Relaxed structures: In0.125Ga0.875As/Al0.875Ga0.125As on GaAs(001)

Each layer is strained to the substrate's lattice, and an alloy is one quasirandom cell.

A superlattice of the two layers (Al21As48Ga23In4), relaxed in r2SCAN:
96
Lattice="7.9917 0 0 0 7.9917 0 0 0 34.3009" pbc="T T T"
Ga 0.024 4.019 0.711
Ga 3.975 4.015 0.724
In 0.024 7.976 0.706
Ga 3.968 7.972 0.726
As 5.999 4.091 2.088
As 1.997 4 2.186
As 5.904 7.895 2.17
As 2.083 0.003 2.268
Ga 2.015 2.017 3.649
In 5.985 2.018 3.626
Ga 2.011 5.98 3.645
Ga 5.98 5.974 3.634
As 0.088 1.998 5.134
As 3.998 5.978 5.074
As 7.989 5.993 5.054
As 3.914 2.006 5.155
Ga 0.016 4.011 6.51
Ga 3.984 4.009 6.511
Ga 0.015 7.976 6.511
Ga 3.983 7.973 6.513
As 5.994 -0.001 7.922
As 2.012 4.009 7.922
As 5.982 3.996 7.901
As 1.999 7.979 7.943
Ga 2.014 2.012 9.334
Ga 5.979 2.012 9.333
Ga 2.012 5.981 9.333
Ga 5.977 5.981 9.331
As 0.002 2.085 10.711
As 0.01 5.912 10.69
As 3.996 1.995 10.79
As 3.981 5.997 10.769
Ga 0.021 4.013 12.194
Ga 3.983 4.01 12.198
In 0.023 7.982 12.22
Ga 3.979 7.977 12.212
As 5.998 4.082 13.574
As 2.003 3.995 13.658
As 5.898 7.9 13.677
As 2.097 0.006 13.76
Ga 2.025 2.025 15.135
In 5.982 2.025 15.135
Ga 2.019 5.971 15.123
Ga 5.975 5.964 15.121
As 0.002 5.988 16.528
As 0.102 2.001 16.625
As 3.996 5.969 16.571
As 3.908 2.015 16.666
Al 0.021 4.016 17.988
Ga 3.978 4.015 18.038
Al 0.021 7.969 17.982
Al 3.978 7.968 18
As 1.983 4.018 19.448
As 6.01 3.998 19.406
As 1.995 7.967 19.428
As 5.999 7.987 19.386
Al 1.996 1.993 20.824
Al 5.996 1.993 20.812
Al 5.997 5.997 20.82
Al 1.996 5.997 20.865
As 4 1.996 22.234
As 7.988 1.996 22.239
As 4.008 5.994 22.25
As 7.981 5.995 22.255
Al 3.999 0.002 23.658
Al 7.988 0.002 23.659
Al 3.998 3.993 23.658
Al 7.988 3.993 23.659
As 1.996 0.001 25.068
As 5.995 0.006 25.071
As 1.996 3.994 25.071
As 5.994 3.99 25.075
Al 1.992 1.995 26.486
Al 5.997 1.996 26.491
Al 1.991 5.995 26.483
Ga 5.995 5.996 26.486
As 3.996 1.983 27.887
As 7.989 1.995 27.908
As 0 5.997 27.913
As 3.991 6.009 27.893
Al 4 0.005 29.328
Al 7.985 0.004 29.332
Ga 3.998 3.993 29.276
Al 7.983 3.992 29.319
As 1.999 0.011 30.741
As 2.017 3.987 30.7
As 5.968 3.994 30.719
As 5.989 0.004 30.76
Al 2.017 5.976 32.109
Al 2.019 2.018 32.152
Al 5.968 2.018 32.162
Al 5.965 5.976 32.151
As 0.002 2.098 33.517
As 0.017 5.899 33.475
As 3.989 1.998 33.618
As 3.967 5.994 33.577
